Relaxed structures: R-3m Ba2NF(10-14) on P4/nmm BiOCl(001)

1 cell of Ba2NF(10-14) on 2 of BiOCl(001), with [1-210] along [100]; the film is strained by −2.1% and −2.9% in the plane and +1.6% along its normal. The learned potential PET-MAD placed the film on the substrate, for up to three pairs of terminations. DFT then relaxed up to 6 Å on each side of the interface, with the rest of the substrate held and the rest of the film rigid, and the same atoms of each slab alone.

The interface (16 Ba, 12 Bi, 12 Cl, 8 F, 8 N and 12 O atoms), relaxed in r2SCAN+rVV10:
68
Lattice="3.8929 0 0 0 7.7858 0 0 0 57.6" pbc="T T F"
Cl 1.946 0.005 7.116
Cl 1.946 3.897 7.116
Bi 3.888 1.946 8.492
Bi 3.888 5.839 8.492
O 3.892 0.004 9.746
O 1.945 1.949 9.745
O 3.892 3.897 9.746
O 1.945 5.842 9.745
Bi 1.944 0.005 10.995
Bi 1.944 3.898 10.995
Cl 0 1.946 12.334
Cl 0 5.839 12.334
Cl 1.946 0 14.509
Cl 1.946 3.893 14.509
Bi 0 1.946 15.839
Bi 0 5.839 15.839
O 0 0 17.097
O 1.946 1.946 17.097
O 0 3.893 17.097
O 1.946 5.839 17.097
Bi 1.946 0 18.355
Bi 1.946 3.893 18.355
Cl 0 1.946 19.686
Cl 0 5.839 19.686
Cl 1.946 0 21.861
Cl 1.946 3.893 21.861
Bi 0 1.945 23.161
Bi 0 5.835 23.167
O 1.947 1.945 24.432
O 0 3.892 24.44
O 1.947 5.832 24.441
O 0 7.78 24.437
Bi 1.947 0.003 25.641
Bi 1.946 3.885 25.646
Cl 0.001 1.935 27.104
Cl 0.001 5.827 27.209
Ba 0.007 0.158 29.925
Ba 0.006 3.708 30.105
F 1.955 5.861 30.382
N 1.954 1.866 30.456
Ba 1.953 1.986 32.999
N 0.007 3.9 33.115
Ba 1.953 5.683 33.051
F 0.007 7.733 33.057
F 1.955 1.923 35.94
Ba 0.008 4.017 35.891
N 1.956 5.821 35.95
Ba 0.005 7.606 35.96
Ba 1.952 1.737 38.828
F 0.008 3.839 38.808
Ba 1.954 5.934 38.759
N 0.009 7.738 38.819
Ba 0.008 0.064 41.627
N 1.956 1.868 41.687
Ba 0.005 3.654 41.696
F 1.955 5.756 41.676
Ba 1.954 1.981 44.495
F 0.008 7.673 44.544
N 0.009 3.785 44.554
Ba 1.952 5.57 44.564
Ba 0.003 3.806 47.356
N 1.953 5.609 47.495
Ba 0 7.492 47.471
F 1.952 1.772 47.595
N 0.007 7.633 50.03
F 0.01 3.61 50.212
Ba 1.953 5.722 50.162
Ba 1.944 1.512 50.444

The strained slab of R-3m Ba2NF(10-14) alone (16 Ba, 8 F and 8 N atoms), relaxed in r2SCAN+rVV10:
32
Lattice="3.8929 0 0 0 7.7858 0 0 0 33.6" pbc="T T F"
Ba 0.002 0.074 6.624
Ba 0.004 3.665 6.873
F 1.947 5.78 6.898
N 1.948 1.751 7.041
F 0.004 7.637 9.402
N 0.005 3.81 9.528
Ba 1.949 1.894 9.596
Ba 1.949 5.621 9.662
F 1.951 1.777 12.51
Ba 0.004 3.871 12.46
N 1.952 5.675 12.52
Ba 0.002 7.46 12.53
Ba 1.951 5.788 15.328
Ba 1.948 1.591 15.398
F 0.005 3.693 15.378
N 0.006 7.592 15.388
F 1.951 5.61 18.246
Ba 0.004 7.704 18.196
N 1.952 1.722 18.256
Ba 0.002 3.508 18.266
Ba 1.951 1.835 21.064
N 0.006 3.639 21.124
Ba 1.948 5.424 21.134
F 0.005 7.527 21.114
Ba 0 3.661 23.925
Ba 3.89 7.346 24.04
N 1.95 5.463 24.065
F 1.949 1.626 24.165
N 0.004 7.487 26.6
Ba 1.949 5.576 26.731
F 0.007 3.465 26.781
Ba 1.941 1.366 27.014
